Relaxed structures from a DFT study of an adlayer of atomic H on Si-terminated PtSi(011) (axes b < a < c)

They can include metastable forms and reference structures, such as a clean host or a free molecule. Learned potentials proposed many of the starting structures, and made any amorphous part.

A slab (HPt48Si48), relaxed in rev-vdW-DF2 with the first 48 atoms held:
97
Lattice="13.2958 0 0 -5.9615 11.8844 0 0 0 22.5" pbc="T T F"
Si 6.135 1.099 6
Si 12.101 1.52 6
Si 1.321 4.07 6
Si 7.286 4.491 6
Si -3.494 7.041 6
Si 2.472 7.462 6
Si 4.988 10.012 6
Si -2.342 10.433 6
Pt 3.877 0.831 6.859
Pt 8.06 2.352 6.859
Pt -0.938 3.802 6.859
Pt 3.245 5.323 6.859
Pt 7.544 6.773 6.859
Pt -1.569 8.294 6.859
Pt 2.729 9.744 6.859
Pt 6.912 11.265 6.859
Pt 10.164 0.376 7.21
Pt 1.167 1.826 7.21
Pt 5.35 3.347 7.21
Pt 9.648 4.797 7.21
Pt 0.535 6.318 7.21
Pt 4.834 7.768 7.21
Pt -4.279 9.289 7.21
Pt 0.019 10.739 7.21
Si 7.906 0.108 8.069
Si 10.422 2.658 8.069
Si 3.091 3.079 8.069
Si 5.607 5.629 8.069
Si -1.723 6.051 8.069
Si 0.793 8.601 8.069
Si 6.758 9.022 8.069
Si -4.021 11.572 8.069
Si 4.608 0.151 9.099
Si 7.124 2.701 9.099
Si -0.206 3.122 9.099
Si 2.31 5.672 9.099
Si 8.275 6.093 9.099
Si -2.505 8.643 9.099
Si 3.461 9.065 9.099
Si 5.977 11.615 9.099
Pt 0.567 0.984 9.958
Pt 4.866 2.433 9.958
Pt 9.049 3.955 9.958
Pt 0.051 5.405 9.958
Pt 4.234 6.926 9.958
Pt 8.533 8.376 9.958
Pt -0.58 9.897 9.958
Pt 3.719 11.347 9.958
Pt 6.955 0.471 10.268
Pt 11.176 1.968 10.264
Pt 2.139 3.444 10.265
Pt 6.36 4.939 10.263
Pt -2.674 6.413 10.261
Pt 1.549 7.911 10.264
Pt 5.794 9.391 10.269
Pt -3.267 10.884 10.265
Si 2.847 1.302 11.122
Si 8.948 1.636 11.118
Si -1.968 4.271 11.119
Si 4.128 4.611 11.121
Si 6.504 7.244 11.096
Si -0.682 7.58 11.122
Si 1.702 10.211 11.121
Si 7.79 10.565 11.111
Si -0.422 1.229 12.287
Si 5.54 1.634 12.29
Si 8.06 4.18 12.279
Si 0.726 4.617 12.29
Si 3.252 7.159 12.296
Si 9.212 7.579 12.295
Si -1.574 10.135 12.284
Si 4.41 10.54 12.285
Pt 10.549 0.968 13.04
Pt 5.733 3.941 13.034
Pt 0.92 6.927 13.045
Pt -3.91 9.891 13.031
Pt 0.412 11.332 13.046
Pt 1.554 2.432 13.052
Pt 10.028 5.396 13.053
Pt 5.229 8.354 13.102
Pt 3.582 0.418 13.197
Pt 7.846 1.89 13.2
Pt -1.234 3.396 13.196
Pt 3.031 4.866 13.207
Pt 7.243 6.36 13.165
Pt -1.784 7.843 13.205
Pt 2.456 9.337 13.197
Pt 6.703 10.829 13.214
Si 7.49 8.671 14.108
Si 1.301 0.17 14.15
Si 3.826 2.711 14.171
Si 9.786 3.129 14.16
Si -0.992 5.686 14.163
Si 4.973 6.099 14.151
Si 0.167 9.083 14.153
Si 2.685 11.626 14.167
H 7.768 8.481 15.564

A slab (HPt48Si48), relaxed in rev-vdW-DF2 with the first 48 atoms held:
97
Lattice="13.2958 0 0 -5.9615 11.8844 0 0 0 22.5" pbc="T T F"
Si 6.135 1.099 6
Si 12.101 1.52 6
Si 1.321 4.07 6
Si 7.286 4.491 6
Si -3.494 7.041 6
Si 2.472 7.462 6
Si 4.988 10.012 6
Si -2.342 10.433 6
Pt 3.877 0.831 6.859
Pt 8.06 2.352 6.859
Pt -0.938 3.802 6.859
Pt 3.245 5.323 6.859
Pt 7.544 6.773 6.859
Pt -1.569 8.294 6.859
Pt 2.729 9.744 6.859
Pt 6.912 11.265 6.859
Pt 10.164 0.376 7.21
Pt 1.167 1.826 7.21
Pt 5.35 3.347 7.21
Pt 9.648 4.797 7.21
Pt 0.535 6.318 7.21
Pt 4.834 7.768 7.21
Pt -4.279 9.289 7.21
Pt 0.019 10.739 7.21
Si 7.906 0.108 8.069
Si 10.422 2.658 8.069
Si 3.091 3.079 8.069
Si 5.607 5.629 8.069
Si -1.723 6.051 8.069
Si 0.793 8.601 8.069
Si 6.758 9.022 8.069
Si -4.021 11.572 8.069
Si 4.608 0.151 9.099
Si 7.124 2.701 9.099
Si -0.206 3.122 9.099
Si 2.31 5.672 9.099
Si 8.275 6.093 9.099
Si -2.505 8.643 9.099
Si 3.461 9.065 9.099
Si 5.977 11.615 9.099
Pt 0.567 0.984 9.958
Pt 4.866 2.433 9.958
Pt 9.049 3.955 9.958
Pt 0.051 5.405 9.958
Pt 4.234 6.926 9.958
Pt 8.533 8.376 9.958
Pt -0.58 9.897 9.958
Pt 3.719 11.347 9.958
Pt 6.951 0.472 10.269
Pt 11.173 1.966 10.253
Pt 2.142 3.446 10.268
Pt 6.361 4.942 10.265
Pt -2.673 6.413 10.268
Pt 1.535 7.915 10.265
Pt 5.811 9.389 10.268
Pt -3.266 10.881 10.254
Si 2.85 1.298 11.116
Si 8.946 1.634 11.127
Si -1.952 4.264 11.117
Si 4.134 4.608 11.123
Si 6.514 7.244 11.119
Si 1.701 10.213 11.113
Si 7.801 10.557 11.123
Si -0.702 7.596 11.166
Si -0.426 1.225 12.293
Si 5.546 1.631 12.291
Si 8.044 4.18 12.291
Si 0.738 4.612 12.273
Si 3.25 7.164 12.284
Si 9.229 7.566 12.278
Si -1.571 10.107 12.294
Si 4.398 10.567 12.286
Pt 10.546 0.99 13.036
Pt 1.562 2.424 13.042
Pt 5.724 3.946 13.044
Pt 10.04 5.368 12.998
Pt 0.926 6.924 13.038
Pt 5.223 8.374 13.046
Pt -3.898 9.889 13.005
Pt 0.409 11.318 13.051
Pt 3.591 0.417 13.19
Pt 7.839 1.886 13.208
Pt -1.21 3.399 13.203
Pt 3.033 4.876 13.204
Pt 7.253 6.356 13.187
Pt 2.462 9.344 13.185
Pt 6.698 10.816 13.207
Pt -1.795 7.828 13.411
Si 1.31 0.171 14.149
Si 9.79 3.142 14.147
Si 7.493 8.648 14.137
Si 0.206 9.091 14.143
Si 3.824 2.712 14.163
Si -0.91 5.65 14.211
Si 4.979 6.116 14.167
Si 2.697 11.637 14.201
H -2.489 7.832 14.885

A slab (H4Pt48Si48), relaxed in rev-vdW-DF2 with the first 48 atoms held:
100
Lattice="13.2958 0 0 -5.9615 11.8844 0 0 0 22.5" pbc="T T F"
Si 6.135 1.099 6
Si 12.101 1.52 6
Si 1.321 4.07 6
Si 7.286 4.491 6
Si -3.494 7.041 6
Si 2.472 7.462 6
Si 4.988 10.012 6
Si -2.342 10.433 6
Pt 3.877 0.831 6.859
Pt 8.06 2.352 6.859
Pt -0.938 3.802 6.859
Pt 3.245 5.323 6.859
Pt 7.544 6.773 6.859
Pt -1.569 8.294 6.859
Pt 2.729 9.744 6.859
Pt 6.912 11.265 6.859
Pt 10.164 0.376 7.21
Pt 1.167 1.826 7.21
Pt 5.35 3.347 7.21
Pt 9.648 4.797 7.21
Pt 0.535 6.318 7.21
Pt 4.834 7.768 7.21
Pt -4.279 9.289 7.21
Pt 0.019 10.739 7.21
Si 7.906 0.108 8.069
Si 10.422 2.658 8.069
Si 3.091 3.079 8.069
Si 5.607 5.629 8.069
Si -1.723 6.051 8.069
Si 0.793 8.601 8.069
Si 6.758 9.022 8.069
Si -4.021 11.572 8.069
Si 4.608 0.151 9.099
Si 7.124 2.701 9.099
Si -0.206 3.122 9.099
Si 2.31 5.672 9.099
Si 8.275 6.093 9.099
Si -2.505 8.643 9.099
Si 3.461 9.065 9.099
Si 5.977 11.615 9.099
Pt 0.567 0.984 9.958
Pt 4.866 2.433 9.958
Pt 9.049 3.955 9.958
Pt 0.051 5.405 9.958
Pt 4.234 6.926 9.958
Pt 8.533 8.376 9.958
Pt -0.58 9.897 9.958
Pt 3.719 11.347 9.958
Pt 6.948 0.468 10.258
Pt 11.173 1.964 10.258
Pt 2.126 3.445 10.266
Pt 6.367 4.93 10.266
Pt -2.68 6.411 10.258
Pt 1.544 7.906 10.258
Pt 5.793 9.387 10.266
Pt -3.262 10.872 10.266
Si 2.855 1.299 11.077
Si 8.94 1.634 11.118
Si -1.974 4.267 11.119
Si 4.121 4.62 11.077
Si 6.522 7.241 11.077
Si -0.689 7.577 11.119
Si 1.693 10.209 11.119
Si 7.788 10.562 11.078
Si -0.432 1.211 12.31
Si 5.517 1.643 12.31
Si 8.036 4.18 12.274
Si 0.707 4.601 12.274
Si 3.235 7.153 12.31
Si 9.184 7.585 12.31
Si -1.593 10.122 12.274
Si 4.374 10.543 12.274
Pt 10.534 0.97 13.039
Pt 10.013 5.394 13.039
Pt 0.905 6.912 13.039
Pt 0.384 11.336 13.039
Pt 1.547 2.402 13.056
Pt 5.694 3.946 13.057
Pt 5.214 8.344 13.055
Pt -3.935 9.888 13.058
Pt 3.562 0.414 13.157
Pt 7.826 1.899 13.201
Pt -1.238 3.39 13.201
Pt 3.014 4.856 13.157
Pt 7.23 6.356 13.156
Pt -1.803 7.841 13.201
Pt 2.429 9.332 13.201
Pt 6.681 10.798 13.157
Si 1.299 0.156 14.12
Si 3.796 2.716 14.12
Si 4.967 6.098 14.12
Si 7.463 8.659 14.12
Si 9.774 3.131 14.155
Si -1.01 5.683 14.155
Si 0.145 9.073 14.155
Si 2.657 11.626 14.155
H 1.005 0.309 15.581
H 4.061 2.522 15.581
H 4.674 6.247 15.58
H 7.729 8.464 15.581

A slab (H4Pt48Si48), relaxed in rev-vdW-DF2 with the first 48 atoms held:
100
Lattice="13.2958 0 0 -5.9615 11.8844 0 0 0 22.5" pbc="T T F"
Si 6.135 1.099 6
Si 12.101 1.52 6
Si 1.321 4.07 6
Si 7.286 4.491 6
Si -3.494 7.041 6
Si 2.472 7.462 6
Si 4.988 10.012 6
Si -2.342 10.433 6
Pt 3.877 0.831 6.859
Pt 8.06 2.352 6.859
Pt -0.938 3.802 6.859
Pt 3.245 5.323 6.859
Pt 7.544 6.773 6.859
Pt -1.569 8.294 6.859
Pt 2.729 9.744 6.859
Pt 6.912 11.265 6.859
Pt 10.164 0.376 7.21
Pt 1.167 1.826 7.21
Pt 5.35 3.347 7.21
Pt 9.648 4.797 7.21
Pt 0.535 6.318 7.21
Pt 4.834 7.768 7.21
Pt -4.279 9.289 7.21
Pt 0.019 10.739 7.21
Si 7.906 0.108 8.069
Si 10.422 2.658 8.069
Si 3.091 3.079 8.069
Si 5.607 5.629 8.069
Si -1.723 6.051 8.069
Si 0.793 8.601 8.069
Si 6.758 9.022 8.069
Si -4.021 11.572 8.069
Si 4.608 0.151 9.099
Si 7.124 2.701 9.099
Si -0.206 3.122 9.099
Si 2.31 5.672 9.099
Si 8.275 6.093 9.099
Si -2.505 8.643 9.099
Si 3.461 9.065 9.099
Si 5.977 11.615 9.099
Pt 0.567 0.984 9.958
Pt 4.866 2.433 9.958
Pt 9.049 3.955 9.958
Pt 0.051 5.405 9.958
Pt 4.234 6.926 9.958
Pt 8.533 8.376 9.958
Pt -0.58 9.897 9.958
Pt 3.719 11.347 9.958
Pt 6.945 0.47 10.265
Pt 11.186 1.96 10.267
Pt 2.127 3.442 10.263
Pt 6.364 4.936 10.262
Pt -2.687 6.414 10.268
Pt 1.547 7.904 10.261
Pt 5.804 9.381 10.259
Pt -3.268 10.876 10.263
Si 2.834 1.295 11.095
Si 8.94 1.648 11.08
Si -1.954 4.267 11.081
Si 4.125 4.614 11.106
Si 6.514 7.239 11.123
Si -0.691 7.586 11.108
Si 1.69 10.209 11.095
Si 7.794 10.547 11.121
Si -0.425 1.194 12.283
Si 5.537 1.616 12.287
Si 8.065 4.177 12.306
Si 0.731 4.58 12.299
Si 3.254 7.146 12.275
Si 9.214 7.556 12.283
Si -1.551 10.104 12.286
Si 4.388 10.55 12.309
Pt 5.727 3.931 13.029
Pt 0.914 6.891 13.014
Pt -3.887 9.864 13.019
Pt 10.524 0.973 13.05
Pt 1.557 2.394 13.093
Pt 10.05 5.363 13.057
Pt 5.218 8.366 13.052
Pt 0.403 11.314 13.102
Pt 3.585 0.399 13.161
Pt 7.838 1.884 13.167
Pt -1.225 3.375 13.159
Pt 3.031 4.867 13.208
Pt 7.254 6.349 13.2
Pt -1.78 7.824 13.21
Pt 2.418 9.315 13.161
Pt 6.695 10.797 13.211
Si 1.312 0.141 14.143
Si 3.821 2.712 14.103
Si 9.802 3.12 14.12
Si -0.991 5.672 14.113
Si 4.971 6.088 14.141
Si 0.152 9.047 14.14
Si 2.673 11.629 14.111
Si 7.496 8.644 14.163
H 4.088 2.527 15.562
H 9.496 3.28 15.577
H -0.7 5.503 15.57
H 2.942 11.416 15.567

A slab (H4Pt48Si48), relaxed in rev-vdW-DF2 with the first 48 atoms held:
100
Lattice="13.2958 0 0 -5.9615 11.8844 0 0 0 22.5" pbc="T T F"
Si 6.135 1.099 6
Si 12.101 1.52 6
Si 1.321 4.07 6
Si 7.286 4.491 6
Si -3.494 7.041 6
Si 2.472 7.462 6
Si 4.988 10.012 6
Si -2.342 10.433 6
Pt 3.877 0.831 6.859
Pt 8.06 2.352 6.859
Pt -0.938 3.802 6.859
Pt 3.245 5.323 6.859
Pt 7.544 6.773 6.859
Pt -1.569 8.294 6.859
Pt 2.729 9.744 6.859
Pt 6.912 11.265 6.859
Pt 10.164 0.376 7.21
Pt 1.167 1.826 7.21
Pt 5.35 3.347 7.21
Pt 9.648 4.797 7.21
Pt 0.535 6.318 7.21
Pt 4.834 7.768 7.21
Pt -4.279 9.289 7.21
Pt 0.019 10.739 7.21
Si 7.906 0.108 8.069
Si 10.422 2.658 8.069
Si 3.091 3.079 8.069
Si 5.607 5.629 8.069
Si -1.723 6.051 8.069
Si 0.793 8.601 8.069
Si 6.758 9.022 8.069
Si -4.021 11.572 8.069
Si 4.608 0.151 9.099
Si 7.124 2.701 9.099
Si -0.206 3.122 9.099
Si 2.31 5.672 9.099
Si 8.275 6.093 9.099
Si -2.505 8.643 9.099
Si 3.461 9.065 9.099
Si 5.977 11.615 9.099
Pt 0.567 0.984 9.958
Pt 4.866 2.433 9.958
Pt 9.049 3.955 9.958
Pt 0.051 5.405 9.958
Pt 4.234 6.926 9.958
Pt 8.533 8.376 9.958
Pt -0.58 9.897 9.958
Pt 3.719 11.347 9.958
Pt 6.947 0.469 10.263
Pt 11.181 1.965 10.259
Pt 2.132 3.441 10.263
Pt 6.366 4.936 10.259
Pt -2.682 6.412 10.263
Pt 1.552 7.907 10.259
Pt 5.8 9.383 10.263
Pt -3.263 10.878 10.259
Si 2.844 1.296 11.097
Si 8.942 1.643 11.108
Si -1.971 4.267 11.097
Si 4.128 4.614 11.108
Si 6.511 7.238 11.097
Si -0.687 7.585 11.108
Si 1.696 10.209 11.097
Si 7.795 10.557 11.108
Si -0.381 1.196 12.286
Si 5.569 1.612 12.301
Si 8.101 4.167 12.286
Si 0.754 4.583 12.301
Si 3.286 7.138 12.287
Si 9.236 7.554 12.301
Si -1.528 10.109 12.287
Si 4.422 10.526 12.301
Pt 10.569 0.954 13.01
Pt 5.755 3.925 13.01
Pt 0.941 6.896 13.01
Pt -3.874 9.867 13.01
Pt 1.58 2.404 13.102
Pt 10.062 5.375 13.102
Pt 5.248 8.346 13.102
Pt 0.433 11.317 13.102
Pt 3.601 0.399 13.16
Pt 7.869 1.893 13.219
Pt -1.213 3.37 13.16
Pt 3.055 4.864 13.219
Pt 7.268 6.341 13.16
Pt -1.759 7.835 13.219
Pt 2.454 9.312 13.16
Pt 6.722 10.806 13.219
Si 1.331 0.137 14.136
Si 3.852 2.711 14.106
Si 9.813 3.109 14.136
Si -0.962 5.682 14.106
Si 4.998 6.08 14.136
Si 7.519 8.653 14.106
Si 0.184 9.051 14.136
Si 2.705 11.625 14.106
H 4.139 2.525 15.561
H -0.676 5.496 15.561
H 7.806 8.467 15.561
H 2.992 11.438 15.561

A slab (H4Pt48Si48), relaxed in rev-vdW-DF2 with the first 48 atoms held:
100
Lattice="13.2958 0 0 -5.9615 11.8844 0 0 0 22.5" pbc="T T F"
Si 6.135 1.099 6
Si 12.101 1.52 6
Si 1.321 4.07 6
Si 7.286 4.491 6
Si -3.494 7.041 6
Si 2.472 7.462 6
Si 4.988 10.012 6
Si -2.342 10.433 6
Pt 3.877 0.831 6.859
Pt 8.06 2.352 6.859
Pt -0.938 3.802 6.859
Pt 3.245 5.323 6.859
Pt 7.544 6.773 6.859
Pt -1.569 8.294 6.859
Pt 2.729 9.744 6.859
Pt 6.912 11.265 6.859
Pt 10.164 0.376 7.21
Pt 1.167 1.826 7.21
Pt 5.35 3.347 7.21
Pt 9.648 4.797 7.21
Pt 0.535 6.318 7.21
Pt 4.834 7.768 7.21
Pt -4.279 9.289 7.21
Pt 0.019 10.739 7.21
Si 7.906 0.108 8.069
Si 10.422 2.658 8.069
Si 3.091 3.079 8.069
Si 5.607 5.629 8.069
Si -1.723 6.051 8.069
Si 0.793 8.601 8.069
Si 6.758 9.022 8.069
Si -4.021 11.572 8.069
Si 4.608 0.151 9.099
Si 7.124 2.701 9.099
Si -0.206 3.122 9.099
Si 2.31 5.672 9.099
Si 8.275 6.093 9.099
Si -2.505 8.643 9.099
Si 3.461 9.065 9.099
Si 5.977 11.615 9.099
Pt 0.567 0.984 9.958
Pt 4.866 2.433 9.958
Pt 9.049 3.955 9.958
Pt 0.051 5.405 9.958
Pt 4.234 6.926 9.958
Pt 8.533 8.376 9.958
Pt -0.58 9.897 9.958
Pt 3.719 11.347 9.958
Pt 6.949 0.466 10.263
Pt 11.18 1.96 10.263
Pt 2.134 3.441 10.259
Pt 6.357 4.935 10.256
Pt -2.69 6.42 10.266
Pt 1.547 7.909 10.264
Pt 5.795 9.39 10.27
Pt -3.261 10.871 10.266
Si 2.853 1.299 11.107
Si 8.947 1.626 11.093
Si -1.961 4.272 11.076
Si 4.125 4.609 11.12
Si 6.503 7.239 11.1
Si -0.694 7.593 11.116
Si 1.698 10.209 11.119
Si 7.79 10.561 11.077
Si -0.452 1.208 12.287
Si 5.509 1.644 12.279
Si 8.058 4.176 12.296
Si 0.711 4.614 12.294
Si 3.243 7.154 12.293
Si 9.205 7.574 12.302
Si -1.601 10.134 12.283
Si 4.367 10.544 12.287
Pt 1.527 2.418 13.031
Pt 5.728 3.943 13.038
Pt 0.901 6.919 13.031
Pt -3.938 9.889 13.046
Pt 0.378 11.338 13.023
Pt 10.516 0.965 13.089
Pt 10.035 5.379 13.062
Pt 5.218 8.354 13.085
Pt 3.566 0.424 13.2
Pt 7.828 1.876 13.161
Pt -1.246 3.389 13.16
Pt 3.018 4.856 13.205
Pt 7.245 6.354 13.169
Pt -1.794 7.854 13.216
Pt 2.426 9.323 13.199
Pt 6.677 10.812 13.16
Si 1.294 0.162 14.11
Si 9.786 3.128 14.111
Si -1.008 5.693 14.108
Si 4.968 6.102 14.143
Si 7.477 8.671 14.114
Si 0.141 9.083 14.148
Si 3.796 2.698 14.152
Si 2.653 11.617 14.152
H 1.021 0.333 15.571
H 9.481 3.264 15.57
H -0.715 5.512 15.564
H 7.737 8.46 15.572

A slab (H8Pt48Si48), relaxed in rev-vdW-DF2 with the first 48 atoms held:
104
Lattice="13.2958 0 0 -5.9615 11.8844 0 0 0 22.5" pbc="T T F"
Si 6.135 1.099 6
Si 12.101 1.52 6
Si 1.321 4.07 6
Si 7.286 4.491 6
Si -3.494 7.041 6
Si 2.472 7.462 6
Si 4.988 10.012 6
Si -2.342 10.433 6
Pt 3.877 0.831 6.859
Pt 8.06 2.352 6.859
Pt -0.938 3.802 6.859
Pt 3.245 5.323 6.859
Pt 7.544 6.773 6.859
Pt -1.569 8.294 6.859
Pt 2.729 9.744 6.859
Pt 6.912 11.265 6.859
Pt 10.164 0.376 7.21
Pt 1.167 1.826 7.21
Pt 5.35 3.347 7.21
Pt 9.648 4.797 7.21
Pt 0.535 6.318 7.21
Pt 4.834 7.768 7.21
Pt -4.279 9.289 7.21
Pt 0.019 10.739 7.21
Si 7.906 0.108 8.069
Si 10.422 2.658 8.069
Si 3.091 3.079 8.069
Si 5.607 5.629 8.069
Si -1.723 6.051 8.069
Si 0.793 8.601 8.069
Si 6.758 9.022 8.069
Si -4.021 11.572 8.069
Si 4.608 0.151 9.099
Si 7.124 2.701 9.099
Si -0.206 3.122 9.099
Si 2.31 5.672 9.099
Si 8.275 6.093 9.099
Si -2.505 8.643 9.099
Si 3.461 9.065 9.099
Si 5.977 11.615 9.099
Pt 0.567 0.984 9.958
Pt 4.866 2.433 9.958
Pt 9.049 3.955 9.958
Pt 0.051 5.405 9.958
Pt 4.234 6.926 9.958
Pt 8.533 8.376 9.958
Pt -0.58 9.897 9.958
Pt 3.719 11.347 9.958
Pt 6.937 0.471 10.262
Pt 11.18 1.955 10.262
Pt 2.123 3.443 10.262
Pt 6.366 4.926 10.262
Pt -2.692 6.414 10.262
Pt 1.552 7.897 10.262
Pt 5.79 9.385 10.262
Pt -3.263 10.869 10.262
Si 2.85 1.296 11.079
Si 8.936 1.643 11.079
Si -1.965 4.267 11.079
Si 4.122 4.614 11.079
Si 6.517 7.238 11.079
Si -0.693 7.585 11.079
Si 1.703 10.209 11.079
Si 7.789 10.556 11.079
Si -0.44 1.192 12.297
Si 5.504 1.626 12.296
Si 8.042 4.163 12.297
Si 0.69 4.597 12.296
Si 3.228 7.134 12.297
Si 9.171 7.569 12.296
Si -1.587 10.105 12.297
Si 4.357 10.54 12.296
Pt 1.538 2.395 13.05
Pt 10.02 5.366 13.049
Pt 5.206 8.337 13.05
Pt 0.391 11.309 13.049
Pt 10.507 0.963 13.05
Pt 5.693 3.934 13.05
Pt 0.879 6.905 13.05
Pt -3.936 9.876 13.05
Pt 3.565 0.4 13.159
Pt 7.815 1.88 13.159
Pt -1.25 3.371 13.159
Pt 3.001 4.851 13.159
Pt 7.232 6.342 13.159
Pt -1.813 7.822 13.159
Pt 2.418 9.313 13.159
Pt 6.668 10.793 13.159
Si 1.294 0.148 14.109
Si 3.793 2.707 14.109
Si 9.775 3.119 14.109
Si -1.021 5.678 14.109
Si 4.961 6.09 14.109
Si 7.46 8.65 14.109
Si 0.147 9.061 14.109
Si 2.646 11.621 14.109
H 1.006 0.295 15.57
H 4.054 2.514 15.57
H 9.487 3.267 15.57
H -0.761 5.485 15.57
H 4.673 6.237 15.57
H 7.721 8.457 15.57
H -0.141 9.209 15.57
H 2.906 11.428 15.57

A slab (H8Pt48Si48), relaxed in rev-vdW-DF2 with the first 48 atoms held:
104
Lattice="13.2958 0 0 -5.9615 11.8844 0 0 0 22.5" pbc="T T F"
Si 6.135 1.099 6
Si 12.101 1.52 6
Si 1.321 4.07 6
Si 7.286 4.491 6
Si -3.494 7.041 6
Si 2.472 7.462 6
Si 4.988 10.012 6
Si -2.342 10.433 6
Pt 3.877 0.831 6.859
Pt 8.06 2.352 6.859
Pt -0.938 3.802 6.859
Pt 3.245 5.323 6.859
Pt 7.544 6.773 6.859
Pt -1.569 8.294 6.859
Pt 2.729 9.744 6.859
Pt 6.912 11.265 6.859
Pt 10.164 0.376 7.21
Pt 1.167 1.826 7.21
Pt 5.35 3.347 7.21
Pt 9.648 4.797 7.21
Pt 0.535 6.318 7.21
Pt 4.834 7.768 7.21
Pt -4.279 9.289 7.21
Pt 0.019 10.739 7.21
Si 7.906 0.108 8.069
Si 10.422 2.658 8.069
Si 3.091 3.079 8.069
Si 5.607 5.629 8.069
Si -1.723 6.051 8.069
Si 0.793 8.601 8.069
Si 6.758 9.022 8.069
Si -4.021 11.572 8.069
Si 4.608 0.151 9.099
Si 7.124 2.701 9.099
Si -0.206 3.122 9.099
Si 2.31 5.672 9.099
Si 8.275 6.093 9.099
Si -2.505 8.643 9.099
Si 3.461 9.065 9.099
Si 5.977 11.615 9.099
Pt 0.567 0.984 9.958
Pt 4.866 2.433 9.958
Pt 9.049 3.955 9.958
Pt 0.051 5.405 9.958
Pt 4.234 6.926 9.958
Pt 8.533 8.376 9.958
Pt -0.58 9.897 9.958
Pt 3.719 11.347 9.958
Pt 6.937 0.472 10.258
Pt 11.181 1.958 10.262
Pt 2.137 3.43 10.265
Pt 6.369 4.927 10.261
Pt -2.692 6.412 10.264
Pt 1.543 7.906 10.257
Pt 5.786 9.382 10.256
Pt -3.265 10.867 10.26
Si 2.872 1.283 11.122
Si 8.935 1.643 11.074
Si -1.964 4.27 11.081
Si 4.125 4.613 11.072
Si 6.518 7.237 11.079
Si -0.7 7.59 11.115
Si 1.684 10.211 11.098
Si 7.776 10.566 11.069
Si -0.441 1.208 12.286
Si 5.487 1.625 12.309
Si 8.043 4.164 12.296
Si 0.689 4.591 12.287
Si 3.243 7.136 12.295
Si 9.184 7.554 12.3
Si -1.59 10.116 12.282
Si 4.363 10.539 12.299
Pt 10.511 0.966 13.043
Pt 1.54 2.401 13.044
Pt 5.691 3.928 13.045
Pt 0.899 6.902 13.013
Pt -3.948 9.876 12.991
Pt 0.389 11.316 13.049
Pt 3.002 4.847 13.142
Pt 10.019 5.368 13.061
Pt 5.21 8.342 13.051
Pt 7.813 1.883 13.151
Pt -1.256 3.381 13.165
Pt 7.229 6.34 13.159
Pt -1.818 7.839 13.211
Pt 2.411 9.312 13.168
Pt 6.672 10.804 13.162
Pt 3.586 0.405 13.347
Si 1.276 0.178 14.102
Si 9.77 3.113 14.113
Si -1.019 5.689 14.106
Si 4.962 6.08 14.103
Si 7.465 8.65 14.093
Si 0.131 9.049 14.123
Si 2.655 11.634 14.099
Si 3.795 2.741 14.17
H -2.113 11.811 14.879
H 1.019 0.268 15.572
H 4.036 2.712 15.646
H 9.472 3.254 15.574
H -0.73 5.518 15.564
H 4.666 6.222 15.564
H 7.758 8.466 15.55
H 2.901 11.441 15.562

A slab (H12Pt48Si48), relaxed in rev-vdW-DF2 with the first 48 atoms held:
108
Lattice="13.2958 0 0 -5.9615 11.8844 0 0 0 22.5" pbc="T T F"
Si 6.135 1.099 6
Si 12.101 1.52 6
Si 1.321 4.07 6
Si 7.286 4.491 6
Si -3.494 7.041 6
Si 2.472 7.462 6
Si 4.988 10.012 6
Si -2.342 10.433 6
Pt 3.877 0.831 6.859
Pt 8.06 2.352 6.859
Pt -0.938 3.802 6.859
Pt 3.245 5.323 6.859
Pt 7.544 6.773 6.859
Pt -1.569 8.294 6.859
Pt 2.729 9.744 6.859
Pt 6.912 11.265 6.859
Pt 10.164 0.376 7.21
Pt 1.167 1.826 7.21
Pt 5.35 3.347 7.21
Pt 9.648 4.797 7.21
Pt 0.535 6.318 7.21
Pt 4.834 7.768 7.21
Pt -4.279 9.289 7.21
Pt 0.019 10.739 7.21
Si 7.906 0.108 8.069
Si 10.422 2.658 8.069
Si 3.091 3.079 8.069
Si 5.607 5.629 8.069
Si -1.723 6.051 8.069
Si 0.793 8.601 8.069
Si 6.758 9.022 8.069
Si -4.021 11.572 8.069
Si 4.608 0.151 9.099
Si 7.124 2.701 9.099
Si -0.206 3.122 9.099
Si 2.31 5.672 9.099
Si 8.275 6.093 9.099
Si -2.505 8.643 9.099
Si 3.461 9.065 9.099
Si 5.977 11.615 9.099
Pt 0.567 0.984 9.958
Pt 4.866 2.433 9.958
Pt 9.049 3.955 9.958
Pt 0.051 5.405 9.958
Pt 4.234 6.926 9.958
Pt 8.533 8.376 9.958
Pt -0.58 9.897 9.958
Pt 3.719 11.347 9.958
Pt 6.939 0.468 10.257
Pt 11.168 1.953 10.251
Pt 2.125 3.439 10.257
Pt 6.354 4.924 10.251
Pt -2.69 6.41 10.257
Pt 1.539 7.895 10.251
Pt 5.792 9.381 10.257
Pt -3.275 10.866 10.252
Si 2.87 1.284 11.059
Si 8.922 1.651 11.126
Si -1.944 4.256 11.059
Si 4.107 4.622 11.126
Si 6.537 7.227 11.059
Si -0.707 7.593 11.126
Si 1.723 10.198 11.059
Si 7.775 10.565 11.126
Si -0.42 1.14 12.303
Si 5.554 1.61 12.283
Si 8.061 4.111 12.302
Si 0.74 4.582 12.284
Si 3.247 7.082 12.302
Si 9.221 7.553 12.283
Si -1.567 10.053 12.302
Si 4.407 10.524 12.284
Pt 10.536 0.947 13.009
Pt 1.567 2.361 12.988
Pt 5.721 3.918 13.009
Pt 10.048 5.333 12.988
Pt 0.907 6.89 13.009
Pt 5.234 8.304 12.988
Pt -3.907 9.861 13.009
Pt 0.42 11.275 12.988
Pt 3.608 0.37 13.126
Pt -1.207 3.341 13.126
Pt 7.275 6.312 13.126
Pt 2.461 9.283 13.126
Pt 7.84 1.874 13.367
Pt 3.026 4.845 13.367
Pt -1.789 7.816 13.366
Pt 6.693 10.787 13.366
Si 1.362 0.145 14.149
Si 3.843 2.664 14.082
Si 9.844 3.116 14.149
Si -0.971 5.635 14.081
Si 5.03 6.087 14.149
Si 7.511 8.606 14.081
Si 0.215 9.058 14.149
Si 2.696 11.578 14.081
H 7.308 1.894 14.905
H 2.493 4.865 14.905
H -2.322 7.837 14.905
H 6.16 10.808 14.905
H 4.046 2.461 15.549
H -0.768 5.432 15.549
H 7.714 8.403 15.549
H 2.9 11.374 15.549
H 1.239 0.385 15.62
H 9.72 3.357 15.62
H 4.905 6.328 15.62
H 0.092 9.299 15.62
